Relaxed surfaces of Y2Co15Ga2 (R-3m)

Miller indices refer to the conventional cell with roughly a = 8.3 Å, c = 12.3 Å. A slab's termination, or an adsorbate's site, needn't be the most stable one. Unless it was free, the lattice is the bulk crystal's, which may come from another functional.

A (0001) slab (45 Co, 6 Ga and 6 Y atoms, net moment 73.4 μB), relaxed in r2SCAN with the first 19 atoms held:
57
Lattice="8.34 0 0 -4.17 7.2226 0 0 0 26.4216" pbc="T T F"
Y 0 4.815 11.712
Co 2.387 0 11.934
Co 5.953 0 11.934
Co -1.193 2.067 11.934
Co 1.193 2.067 11.934
Co -2.977 5.156 11.934
Co 2.977 5.156 11.934
Y 4.17 2.408 12.157
Ga 0 0 13.221
Co 4.17 0.029 13.754
Co 2.111 3.597 13.754
Co 6.229 3.597 13.754
Co 0 2.408 13.965
Co -2.085 6.019 13.965
Co 2.085 6.019 13.965
Co 2.111 1.219 14.177
Co 6.229 1.219 14.177
Co 4.17 4.786 14.177
Ga 0 4.815 14.71
Y 0 0 7.694
Y 0 4.815 7.928
Co 2.925 0.219 7.999
Co 5.415 0.219 7.999
Co 1.653 2.424 7.999
Co 6.687 2.424 7.999
Co 2.897 4.579 7.999
Co 5.443 4.579 7.999
Ga 4.17 2.408 8.6
Co 0 2.406 9.719
Co -2.087 6.02 9.719
Co 2.087 6.02 9.719
Co 2.13 1.23 9.912
Co 6.21 1.23 9.912
Co 4.17 4.764 9.912
Co -2.045 3.634 10.113
Co 2.045 3.634 10.113
Co 0 7.177 10.113
Ga 0 0 10.673
Y 4.17 2.408 15.775
Co -1.204 2.775 15.985
Co 1.204 2.775 15.985
Co -2.369 4.793 15.985
Co 2.369 4.793 15.985
Co -1.165 6.878 15.985
Co 1.165 6.878 15.985
Y 0 0 16.149
Co 2.171 1.253 17.702
Co 6.169 1.253 17.702
Co 4.17 4.716 17.702
Co 4.17 0.019 18.008
Co 0 2.402 17.987
Co 2.101 3.602 18.008
Co 6.239 3.602 18.008
Co -2.09 6.022 17.987
Co 2.09 6.022 17.987
Ga 0 4.815 18.704
Ga 4.17 2.408 18.808

A (11-20) slab (45 Co, 6 Ga and 6 Y atoms, net moment 74 μB), relaxed in r2SCAN with the first 19 atoms held:
57
Lattice="6.2996 0 0 1.558 9.3144 0 0 0 26.6165" pbc="T T F"
Co 1.196 1.372 11.82
Y 4.316 1.382 11.82
Ga 6.249 3.674 11.82
Co 3.929 4.657 11.82
Ga 1.609 5.641 11.82
Y 3.542 7.932 11.82
Co 6.662 7.943 11.82
Co 2.359 3.324 13.013
Co 5.499 5.99 13.013
Co 0 0 13.603
Co 2.377 0.928 13.879
Co 0.39 2.329 13.905
Co 4.701 3.729 13.93
Co 3.156 5.586 13.93
Co 1.169 6.986 13.905
Co 5.48 8.386 13.879
Co 0.779 4.657 14.207
Co 4.72 1.333 14.797
Co 3.138 7.981 14.797
Ga 0.83 0.973 7.625
Ga 7.028 8.341 7.625
Co 3.15 0 7.728
Y 2.799 3.183 7.757
Co 5.93 3.238 7.807
Co 1.927 6.077 7.807
Y 5.059 6.131 7.757
Co 4.815 1.293 8.698
Co 3.043 8.022 8.698
Co 0.779 4.657 9.323
Co 2.367 0.91 9.748
Co 4.702 3.744 9.704
Co 3.155 5.571 9.704
Co 5.491 8.404 9.748
Co 0.402 2.306 9.785
Co 7.456 7.008 9.785
Co 0 0 10.079
Co 2.345 3.331 10.638
Co 5.513 5.984 10.638
Co 3.15 0 15.976
Ga 0.83 0.971 15.958
Y 2.728 3.284 15.975
Co 5.888 3.251 15.968
Y 5.129 6.031 15.975
Co 1.97 6.063 15.968
Ga 7.028 8.343 15.958
Co 4.625 1.479 17.354
Co 3.233 7.836 17.354
Co 0.779 4.657 17.878
Co 2.322 0.838 18.051
Co 0.452 2.363 18.068
Co 4.858 3.85 18.079
Co 3 5.465 18.079
Co 7.405 6.951 18.068
Co 5.535 8.477 18.051
Co 0 0 18.164
Co 2.7 3.106 18.702
Co 5.158 6.208 18.702

A (01-12) slab (45 Co, 6 Ga and 6 Y atoms, net moment 73.7 μB), relaxed in r2SCAN:
57
Lattice="6.2996 0 0 0 8.34 0 0 0 29.2716" pbc="T T F"
Co 5.889 6.402 7.733
Y 3.457 8.27 8.576
Co 0.244 0.023 8.795
Co 3.929 2.982 8.757
Ga 0.047 4.099 8.75
Co 4 5.369 8.755
Co 1.556 6.232 9.097
Co 1.485 2.075 9.172
Co 5.509 1.814 9.9
Co 2.339 4.149 9.945
Co 5.539 6.569 10.025
Co 3.169 2.055 10.868
Ga 4.738 4.185 10.946
Co 3.121 6.273 10.917
Co 0.762 3.012 11.308
Co 0.817 5.372 11.339
Co 4.317 8.337 11.296
Y 1.208 0.014 11.417
Co 5.127 2.082 12.292
Co 5.124 6.252 12.317
Y 2.761 4.151 13.233
Co 3.171 1.182 13.298
Co 5.932 4.161 13.281
Co 3.161 7.138 13.304
Co 0.802 2.101 13.728
Co 0.816 6.219 13.718
Ga 5.558 8.335 13.65
Co 4.742 2.383 14.636
Co 4.742 5.946 14.636
Co 1.592 8.336 14.636
Co 2.382 2.101 15.544
Co 2.368 6.219 15.554
Ga 3.925 8.335 15.621
Co 0.013 1.182 15.973
Y 0.423 4.151 16.039
Co 3.551 4.161 15.991
Co 0.022 7.138 15.968
Co 4.356 2.082 16.98
Co 4.36 6.252 16.955
Y 1.976 0.014 17.855
Co 2.367 5.372 17.933
Co 2.422 3.012 17.964
Co 5.167 8.337 17.976
Ga 4.746 4.185 18.326
Co 0.015 2.055 18.403
Co 0.063 6.273 18.355
Co 3.944 6.569 19.247
Co 0.844 4.149 19.327
Co 3.974 1.814 19.372
Co 1.698 2.075 20.1
Co 1.627 6.232 20.174
Co 2.94 0.023 20.477
Co 5.554 2.982 20.515
Ga 3.137 4.099 20.521
Co 5.483 5.369 20.516
Y 6.026 8.27 20.695
Co 3.594 6.402 21.539

A (10-11) slab (30 Co, 4 Ga and 4 Y atoms, net moment 49.6 μB), relaxed in r2SCAN with the first 14 atoms held:
38
Lattice="6.2996 0 0 -0.779 6.2513 0 0 0 27.4297" pbc="T T F"
Co 5.131 1.032 11.413
Co 0.819 2.092 12.328
Y 0.426 5.187 12.335
Co 3.546 5.179 12.328
Co 3.162 1.179 12.741
Co 4.742 2.968 12.741
Co 2.364 3.475 13.566
Ga 5.571 0.643 13.863
Co 1.592 1.376 14.519
Co 0.022 3.165 14.519
Co 4.352 4.502 14.519
Co 2.383 5.838 14.519
Ga 3.912 2.109 15.176
Co 0.04 5.528 15.472
Ga -0.573 6.069 7.685
Co 2.365 0.843 8.351
Co 0.697 2.563 8.411
Co 4.977 3.8 8.351
Co 3.064 5.243 8.411
Ga 4.727 1.389 8.907
Co 0.858 4.806 9.207
Co 0.803 0.906 10.082
Co 4.721 5.343 10.082
Co 3.115 0.038 10.504
Y 2.756 3.129 10.499
Co 5.868 3.155 10.504
Co 0.09 1.554 16.389
Co 3.99 5.97 16.389
Y 1.96 3.832 16.613
Co 2.438 0.633 16.651
Co 5.194 3.754 16.651
Co 4.382 1.694 17.722
Co 2.216 1.914 18.634
Co -0.02 2.879 18.613
Co 3.895 3.816 18.634
Co 2.661 5.915 18.613
Y -0.48 5.987 18.706
Co 1.747 4.021 19.602

A (01-15) slab (75 Co, 10 Ga and 10 Y atoms, net moment 121.5 μB), relaxed in r2SCAN with the first 34 atoms held:
95
Lattice="8.34 0 0 4.17 12.7046 0 0 0 26.7817" pbc="T T F"
Co 2.111 2.025 11.688
Co 6.229 2.025 11.688
Co 4.17 3.287 11.709
Y 8.34 8.387 11.673
Co 2.977 8.781 11.775
Co 5.363 8.781 11.775
Ga 8.34 3.485 12.204
Co 8.34 0.966 12.269
Ga 4.17 11.151 12.333
Co 7.147 5.855 12.762
Co 9.533 5.855 12.762
Co 8.34 11.349 12.828
Co 6.28 12.611 12.849
Co 10.399 12.611 12.849
Y 4.17 6.249 12.864
Co 2.387 3.896 13.423
Co 5.953 3.896 13.423
Co 6.255 10.249 13.423
Co 10.425 10.249 13.423
Y 4.17 1.544 13.982
Co 6.229 7.886 13.997
Co 10.45 7.886 13.997
Co 4.17 9.148 14.018
Co 1.193 1.938 14.084
Co 7.147 1.938 14.084
Ga 8.34 9.346 14.513
Ga 8.34 4.308 14.643
Co 8.34 6.827 14.578
Co 4.17 4.506 15.138
Co 7.147 11.716 15.072
Co 9.533 11.716 15.072
Co 2.111 5.768 15.158
Co 6.229 5.768 15.158
Y 4.17 12.11 15.173
Ga 8.341 12.082 7.713
Co 4.17 1.91 7.796
Y 8.34 7.494 8.219
Co 2.923 7.018 8.342
Co 5.417 7.019 8.342
Ga 4.17 9.724 8.473
Co 4.17 12.273 8.486
Co 2.223 0.838 8.595
Co 6.118 0.838 8.596
Co 6.263 11.163 8.792
Co 10.418 11.162 8.792
Co 1.661 5.034 8.924
Co 6.679 5.034 8.925
Y 8.34 2.553 9.327
Co 2.954 2.984 9.401
Co 5.386 2.985 9.401
Co 8.34 10.201 9.371
Co 6.287 8.913 9.462
Co 10.393 8.913 9.462
Ga 4.17 5.171 9.653
Co 4.17 7.767 10.102
Co 8.34 5.488 10.545
Co 5.367 12.652 10.508
Co 11.313 12.652 10.508
Y 4.171 0.403 10.598
Co 6.299 6.761 10.575
Co 10.381 6.76 10.575
Co 2.122 4.377 11.111
Co 6.218 4.378 11.111
Co 6.55 10.74 11.12
Co 10.13 10.74 11.12
Co 6.018 9.743 15.745
Co 10.662 9.743 15.745
Co 2.123 3.403 15.754
Co 6.216 3.403 15.754
Y 4.169 7.393 16.183
Co 2.052 1.02 16.29
Co 6.287 1.02 16.29
Co 8.339 2.284 16.304
Co 7.133 7.796 16.376
Co 9.546 7.795 16.376
Co 4.17 0.013 16.743
Co 4.17 10.185 17.203
Ga 4.17 2.571 17.275
Co 3.011 4.79 17.396
Co 5.328 4.79 17.396
Co 6.254 11.536 17.377
Co 10.425 11.537 17.377
Y 8.339 5.204 17.508
Co 1.647 2.71 17.941
Co 6.692 2.71 17.942
Co 6.275 9.29 18.077
Co 10.405 9.29 18.077
Co 2.319 6.846 18.197
Co 6.02 6.846 18.197
Co 8.34 8.202 18.37
Co 2.924 0.698 18.53
Co 5.415 0.698 18.53
Ga 8.34 10.768 18.455
Y 8.34 0.203 18.597
Ga 4.17 8.427 19.025

A (11-23) slab (60 Co, 8 Ga and 8 Y atoms, net moment 99.3 μB), relaxed in r2SCAN with the first 27 atoms held:
76
Lattice="6.2996 0 0 -0.779 13.3487 0 0 0 27.3601" pbc="T T F"
Co 1.598 3.231 12.091
Y 1.205 9.923 12.066
Co 4.325 9.919 12.056
Co 2.371 5.533 12.225
Co 5.131 12.207 12.225
Co 0.417 1.146 12.395
Y 3.537 1.143 12.385
Co 3.143 7.835 12.359
Co 5.521 3.296 13.058
Ga 4.691 5.876 13.147
Co 0.801 7.116 13.058
Co 3.162 11.719 13.469
Co 0.819 12.72 13.529
Co 5.131 8.299 13.68
Co 3.143 3.879 13.832
Co 0.801 4.879 13.891
Ga 5.571 10.722 14.213
Co 3.162 9.482 14.302
Co 4.742 13.303 14.302
Y 1.205 2.107 14.976
Co 4.325 2.103 14.966
Co 0.819 8.764 15.001
Co 5.131 4.391 15.135
Co 1.592 11.066 15.135
Co 3.143 0.019 15.269
Co -0.362 6.679 15.304
Y 2.758 6.675 15.294
Co 4.719 0.76 7.812
Co 2.25 1.664 7.896
Ga 0.014 12.941 8.214
Co -0.015 2.279 8.574
Co 3.969 11.841 8.619
Y 2.012 4.518 9.12
Co 5.052 4.435 9.249
Co -0.355 6.72 9.347
Co 1.493 11.133 9.293
Co 2.339 13.347 9.291
Co 3.912 2.359 9.443
Y 3.488 8.87 9.471
Co 0.276 9.021 9.603
Co 5.537 11.084 10.086
Co 1.607 1.665 10.181
Ga 5.505 0.362 10.254
Co 3.978 6.172 10.572
Co 1.555 7.178 10.622
Co 5.918 2.777 10.785
Co 3.17 11.688 10.888
Co 0.761 12.739 10.957
Ga 0.084 5.176 11.329
Co 3.914 3.934 11.392
Co 5.508 7.791 11.386
Co 4.763 8.807 15.977
Ga 3.885 11.422 16.033
Co 0.048 12.662 15.965
Co 3.186 3.893 16.398
Co 0.815 4.905 16.457
Co 5.126 0.482 16.579
Co 2.4 9.416 16.741
Co -0.006 10.421 16.789
Ga 5.528 2.915 17.127
Co 3.153 1.61 17.181
Co 4.745 5.542 17.172
Co 3.628 7.636 17.804
Co 0.831 0.894 17.916
Y 0.474 7.718 17.954
Co 4.339 9.882 18.023
Co 1.636 3.246 18.063
Co 5.218 12.167 18.108
Co 2.437 5.471 18.154
Y 1.966 12.083 18.233
Co -0.003 4.802 18.744
Co 4.771 0.992 18.798
Ga 3.949 3.598 19.252
Co 4.391 6.125 19.388
Co 2.489 1.564 19.463
Co 0.057 2.496 19.55

A (01-11) slab (75 Co, 10 Ga and 10 Y atoms, net moment 125.2 μB), relaxed in r2SCAN with the first 31 atoms held:
95
Lattice="8.34 0 0 -4.17 14.1657 0 0 0 25.5223" pbc="T T F"
Y 4.17 5.953 10.87
Co -2.111 13.034 10.852
Co 2.111 13.034 10.852
Co -1.193 5.588 11.05
Co 1.193 5.588 11.05
Ga 0 11.59 11.413
Co 4.17 12.063 11.659
Co 0 7.508 11.792
Co 4.17 2.953 11.925
Ga 0 3.427 12.172
Co -1.193 9.429 12.535
Co 1.193 9.429 12.535
Co 2.111 1.983 12.733
Co 6.229 1.983 12.733
Y 4.17 9.064 12.714
Co 2.387 4.534 12.828
Co 5.953 4.534 12.828
Co -2.085 11.616 12.828
Co 2.085 11.616 12.828
Y 4.17 0.003 12.941
Co 2.111 7.084 12.923
Co 6.229 7.084 12.923
Co -2.977 13.804 13.121
Co 2.977 13.804 13.121
Ga 0 5.641 13.484
Co 4.17 6.114 13.73
Co 0 1.559 13.863
Co 0 11.17 13.997
Ga 4.17 11.643 14.243
Co 1.193 3.48 14.606
Co 7.147 3.48 14.606
Co 4.17 5.413 7.728
Ga 4.17 1.046 8.022
Co 0 1.114 7.992
Y 0 6.702 8.577
Co 1.972 2.326 8.686
Co 6.368 2.326 8.686
Co 2.948 7.116 8.674
Co 5.392 7.116 8.674
Co -2.13 9.371 8.678
Co 2.13 9.371 8.678
Y 4.17 11.897 8.7
Co -2.155 14.098 8.718
Co 2.155 14.098 8.718
Co 2.172 4.855 8.904
Co 6.168 4.855 8.904
Co -1.218 11.602 9.108
Co 1.218 11.602 9.108
Ga 4.17 3.344 9.251
Co 0 3.704 9.397
Co 4.17 9.006 9.717
Co 0 13.479 9.756
Ga 0 9.428 9.945
Co 2.992 1.226 10.54
Co 5.348 1.226 10.54
Y 0 0.893 10.679
Co -2.032 8.037 10.654
Co 2.032 8.037 10.654
Co -2.471 10.494 10.742
Co 2.471 10.494 10.742
Co 2.08 3.401 10.758
Co 6.26 3.401 10.758
Y 4.17 3.168 14.681
Co -2.059 10.255 14.839
Co 2.059 10.255 14.839
Co 2.092 5.66 14.905
Co 6.248 5.66 14.905
Co -1.708 12.766 14.916
Co 1.708 12.766 14.916
Co 2.042 1.068 15.012
Co 6.298 1.068 15.012
Y 0 8.187 14.976
Co 2.994 7.845 15.115
Co 5.346 7.845 15.115
Ga 4.17 13.81 15.694
Co 4.17 0.099 15.934
Co 4.17 9.763 15.912
Co 0 5.384 16.272
Ga 4.17 5.629 16.496
Co -2.953 11.654 16.564
Co 2.953 11.654 16.564
Co 2.159 4.193 16.742
Co 6.181 4.193 16.742
Co 2.971 2.035 16.898
Co 5.369 2.035 16.898
Co -2.012 9.133 16.936
Co 2.012 9.133 16.936
Y 0 2.329 17.049
Co -1.979 6.735 16.962
Co 1.979 6.735 16.962
Y 0 11.377 16.957
Co -2.023 13.882 16.978
Co 2.023 13.882 16.978
Ga 4.17 7.994 17.607
Co 0 7.918 17.651

A (12-32) slab (75 Co, 10 Ga and 10 Y atoms, net moment 123.4 μB), relaxed in r2SCAN with the first 35 atoms held:
95
Lattice="9.4438 0 0 1.0393 10.4 0 0 0 27.612" pbc="T T F"
Co 9.175 0.71 11.639
Co 4.453 0.751 11.609
Ga 9.376 3.32 11.61
Co 4.707 7.161 11.784
Co 6.281 8.912 12.136
Co 6.815 0.263 12.488
Co 2.347 6.714 12.633
Ga 2.146 4.104 12.662
Co 7.069 6.673 12.663
Co 9.429 5.731 12.849
Co 7.311 4.281 12.9
Y 3.115 9.463 12.875
Co 5.761 2.282 13.201
Co 3.4 2.04 13.382
Co 8.122 2.04 13.382
Co 1.039 1.798 13.562
Y 4.725 5.017 13.888
Co 7.854 8.749 13.914
Co 9.972 10.199 13.863
Co 5.493 7.766 14.131
Co 10.214 7.807 14.1
Ga 5.693 10.376 14.101
Co 9.429 3.817 14.275
Co 1.559 5.568 14.627
Co 3.133 7.319 14.979
Co 7.069 3.37 15.124
Ga 6.868 0.76 15.153
Co 2.347 3.329 15.154
Co 4.707 2.387 15.34
Co 2.589 0.937 15.391
Y 7.837 6.119 15.367
Co 2.079 9.338 15.692
Co 4.44 9.096 15.873
Co 9.161 9.096 15.873
Co 6.8 8.854 16.053
Ga 0.829 0.243 7.74
Co 5.936 2.931 7.706
Co 1.292 2.857 7.858
Co 8.267 2.273 8.001
Y 2.103 5.713 7.982
Co 6.476 0.611 8.103
Co 3.415 8.705 8.386
Co 5.833 8.876 8.399
Co 8.177 8.669 8.46
Y 3.638 1.222 8.843
Co 1.079 8.349 8.828
Co 6.925 4.825 8.872
Ga 4.758 6.565 8.87
Co 8.972 6.549 8.974
Co 4.456 4.055 9.073
Co 9.242 4.165 9.102
Co 8.381 0.07 9.34
Co 0.476 1.812 9.682
Co 2.129 3.579 9.953
Co 7.03 9.996 10.129
Ga 6.812 7.355 10.165
Co 2.351 9.997 10.163
Y 6.777 2.433 10.387
Co 2.69 7.585 10.386
Co 4.646 9.095 10.382
Co 1.076 5.644 10.705
Co 3.436 5.368 10.857
Co 8.131 5.367 10.886
Co 5.775 5.147 11
Co 4.183 3.124 11.343
Co 2.093 1.674 11.414
Y 9.383 8.347 11.423
Y 9.46 1.681 16.331
Co 3.175 5.405 16.398
Co 5.232 6.867 16.397
Co 5.48 4.439 16.59
Co 0.801 4.454 16.613
Ga 1.004 7.071 16.556
Co 4.638 0.473 16.828
Co 6.305 2.22 17.108
Co 7.877 3.93 17.459
Co 3.311 10.357 17.582
Co 7.998 10.344 17.656
Ga 3.231 7.755 17.755
Co 8.365 7.946 17.847
Y 3.198 2.855 17.875
Co 10.298 9.657 17.926
Co 6.786 6.029 18.051
Co 9.082 5.764 18.345
Co 2.002 5.551 18.423
Co 4.476 5.683 18.378
Co 8.038 1.753 18.734
Co 0.375 3.526 18.716
Y 5.866 8.692 18.881
Co 0.974 7.617 19.033
Co 0.876 1.185 19.105
Co 5.54 1.281 19.106
Ga 5.97 3.788 19.057
Co 3.38 0.6 19.473
Co 2.611 9.337 19.54

A (10-14) slab (60 Co, 8 Ga and 8 Y atoms, net moment 98.7 μB), relaxed in r2SCAN with the first 29 atoms held:
76
Lattice="8.34 0 0 0 10.4518 0 0 0 25.9919" pbc="T T F"
Ga 4.17 4.297 10.839
Co 2.085 5.695 11.057
Co 6.255 5.695 11.057
Co 0 4.477 11.341
Ga 0 7.094 11.275
Y 4.17 9.726 11.32
Co 1.193 9.499 11.657
Co 7.147 9.499 11.657
Co 2.059 3.546 12.194
Co 6.28 3.546 12.194
Co 4.17 2.368 12.461
Co 2.387 7.594 12.461
Co 5.953 7.594 12.461
Co 2.059 1.19 12.728
Co 6.28 1.19 12.728
Co 1.193 5.689 13.264
Co 7.147 5.689 13.264
Co 0 0.259 13.58
Y 4.17 5.462 13.601
Ga 0 8.094 13.646
Co 2.085 9.492 13.864
Co 6.255 9.492 13.864
Ga 4.17 0.439 14.082
Y 0 3.071 14.127
Co 4.17 8.274 14.149
Co 2.977 2.844 14.464
Co 5.363 2.844 14.464
Co 2.111 7.343 15.001
Co 6.229 7.343 15.001
Ga 0 0.418 7.848
Co 1.213 8.525 7.822
Co 7.127 8.525 7.822
Y 4.17 8.428 8.027
Co 2.069 1.889 8.292
Co 6.271 1.889 8.292
Ga 4.17 3.451 8.271
Co 0 3.02 8.456
Y 0 5.893 8.542
Co 4.17 0.812 8.788
Co 3.007 5.809 8.881
Co 5.333 5.809 8.881
Co 2.105 10.222 9.284
Co 6.235 10.222 9.284
Co 1.891 3.835 9.589
Co 6.449 3.835 9.589
Co 0 9.087 9.688
Co 2.12 7.844 9.904
Co 6.22 7.844 9.904
Co 2.97 1.928 10.479
Co 5.37 1.928 10.479
Y 0 1.632 10.777
Co 4.17 6.968 10.783
Co 1.817 0.948 15.215
Co 6.523 0.948 15.215
Co 0 6.128 15.278
Co 2.084 4.957 15.482
Co 6.256 4.957 15.482
Co 2.994 9.476 16.039
Co 5.346 9.476 16.039
Co 4.17 3.935 16.287
Y 0 9.195 16.335
Co 2.047 2.786 16.676
Co 6.293 2.786 16.676
Co 0 1.652 16.787
Y 4.17 6.898 16.915
Ga 0 4.24 17.216
Co 1.195 6.487 17.269
Co 7.145 6.487 17.269
Co 2.1 0.579 17.554
Co 6.24 0.579 17.554
Ga 4.17 2.024 17.854
Co 2.584 4.723 17.863
Co 5.756 4.723 17.863
Co 2.118 8.524 17.988
Co 6.222 8.524 17.988
Co 4.17 9.911 18.039

A (10-10) slab (75 Co, 10 Ga and 10 Y atoms, net moment 125.7 μB), relaxed in r2SCAN:
95
Lattice="8.34 0 0 0 12.1861 0 0 0 27.3672" pbc="T T F"
Co 2.124 2.166 7.811
Co 2.21 6.12 7.821
Co 2.235 10.016 7.837
Co 2.469 0.05 8.79
Ga 8.29 1.258 8.782
Co 4.205 1.904 8.822
Ga 0.037 10.956 8.804
Co 5.824 0.066 8.879
Co 2.931 4.072 8.856
Y 8.294 4.225 8.868
Co 4.243 6.074 8.89
Y 8.306 7.986 8.938
Co 4.222 10.403 8.901
Co 5.397 4.025 9.007
Co 2.957 8.129 9.123
Co 5.301 8.145 9.307
Co 6.319 10.152 9.944
Co 6.277 2.16 9.979
Co 6.259 6.011 10.021
Co 2.019 2.158 10.096
Co 2.032 6.033 10.077
Co 2.092 10.178 10.1
Co 7.162 12.172 10.871
Co 1.214 0.017 10.992
Y 4.19 0.225 11.234
Co 8.29 6.304 11.237
Co 8.284 2.029 11.279
Ga 4.16 6.868 11.305
Co 1.806 8.157 11.289
Co 6.575 8.168 11.278
Ga 4.22 9.434 11.29
Co 8.317 9.983 11.284
Y 4.165 3.891 11.437
Co 1.233 4.071 11.424
Co 7.077 4.083 11.484
Co 6.226 1.816 12.446
Co 2.058 1.908 12.509
Co 2.049 6.103 12.486
Co 6.248 6.112 12.498
Co 2.086 10.305 12.487
Co 6.298 10.385 12.466
Co 2.939 8.133 13.412
Co 5.368 8.149 13.355
Co 4.177 2.174 13.657
Ga 8.279 2.79 13.697
Co 2.221 4.062 13.684
Co 6.034 4.062 13.684
Ga 8.279 5.334 13.67
Co 4.177 5.95 13.71
Y 8.317 8.319 13.697
Co 4.202 10.155 13.684
Y 8.317 11.992 13.67
Co 2.939 12.177 13.955
Co 5.368 12.161 14.012
Co 2.049 2.021 14.881
Co 6.248 2.012 14.869
Co 2.058 6.216 14.858
Co 6.226 6.308 14.922
Co 6.298 9.925 14.901
Co 2.086 10.005 14.88
Co 7.077 4.041 15.883
Co 1.233 4.053 15.943
Y 4.165 4.233 15.93
Ga 4.16 1.256 16.062
Co 8.29 1.82 16.131
Co 8.284 6.095 16.088
Y 4.19 7.899 16.133
Co 8.317 10.327 16.083
Ga 4.22 10.876 16.077
Co 6.575 12.142 16.089
Co 1.806 12.153 16.078
Co 1.214 8.107 16.375
Co 7.162 8.138 16.496
Co 2.032 2.091 17.291
Co 6.259 2.113 17.346
Co 2.019 5.966 17.271
Co 2.092 10.132 17.267
Co 6.277 5.964 17.388
Co 6.319 10.158 17.423
Co 5.301 12.165 18.06
Co 2.957 12.181 18.244
Y 8.306 0.138 18.429
Co 5.397 4.099 18.36
Co 4.243 2.05 18.478
Y 8.294 3.899 18.499
Co 2.931 4.052 18.511
Co 4.205 6.22 18.545
Co 5.824 8.058 18.488
Co 4.222 9.908 18.466
Ga 8.29 6.866 18.585
Co 2.469 8.074 18.577
Ga 0.037 9.354 18.563
Co 2.21 2.004 19.546
Co 2.235 10.294 19.53
Co 2.124 5.958 19.556

A (21-31) slab (60 Co, 8 Ga and 8 Y atoms, net moment 98.4 μB), relaxed in r2SCAN with the first 30 atoms held:
76
Lattice="6.2996 0 0 2.337 14.5806 0 0 0 25.6742" pbc="T T F"
Co 3.138 7.307 11.076
Co 3.156 4.763 11.221
Y 4.321 12.063 11.25
Co 7.441 12.074 11.254
Co 2.359 2.334 11.453
Co 1.169 6.098 11.646
Co 6.278 9.861 11.839
Co 1.196 0.122 12.038
Y 4.316 0.132 12.041
Co 5.48 7.432 12.071
Co 5.499 4.889 12.215
Co 1.558 8.243 12.601
Co 3.935 9.211 12.602
Ga 6.249 2.328 12.696
Co 3.929 3.27 12.978
Co 1.948 10.56 12.978
Ga 1.609 4.213 13.259
Co 6.259 11.909 13.354
Co 2.337 12.878 13.354
Co 2.359 1.652 13.74
Y 3.542 6.408 13.914
Co 6.662 6.418 13.917
Co 4.714 13.689 13.885
Co 3.917 11.259 14.117
Co 0.39 0.442 14.31
Co 5.499 4.206 14.503
Co 4.701 1.777 14.735
Co 2.754 9.047 14.702
Y 5.874 9.057 14.705
Co 7.057 13.814 14.879
Co 3.094 0.1 7.742
Co 7.457 7.284 7.744
Ga 0.665 0.657 7.962
Co 5.524 8.689 8.134
Co 1.534 9.549 8.238
Y 2.649 3.049 8.617
Co 3.876 10.324 8.583
Co 4.224 12.744 8.59
Co 5.833 2.931 8.719
Co 3.159 7.931 8.775
Co 2.011 11.755 8.96
Co 4.748 0.9 9.097
Co 6.45 13.15 9.322
Co 1.928 5.788 9.352
Y 5.071 5.778 9.355
Co 6.147 10.735 9.42
Co 2.397 0.307 9.91
Co 2.398 13.845 9.923
Ga 6.993 7.976 10.103
Co 4.693 8.94 10.337
Co 0.403 1.577 10.351
Co 0.772 3.953 10.618
Ga 2.356 9.877 10.633
Co 4.666 2.997 10.68
Co 3.116 3.539 15.279
Ga 7.846 11.257 15.304
Co 0.772 2.563 15.351
Co 1.141 4.976 15.587
Co 5.485 12.2 15.635
Ga 3.171 13.172 15.994
Co 5.49 6.288 16.144
Co 1.547 7.255 16.056
Co 5.85 0.762 16.523
Co 3.293 5.557 16.54
Co 4.047 10.384 16.546
Y 2.787 0.738 16.563
Co 3.801 7.944 16.597
Co 1.944 9.342 16.974
Co 7.1 13.198 17.124
Co 1.888 3.495 17.231
Y 5.18 3.511 17.327
Co 6.048 8.322 17.377
Co 6.386 10.718 17.357
Co 2.346 11.542 17.738
Co 4.765 12.294 17.803
Ga 0.95 5.793 17.912
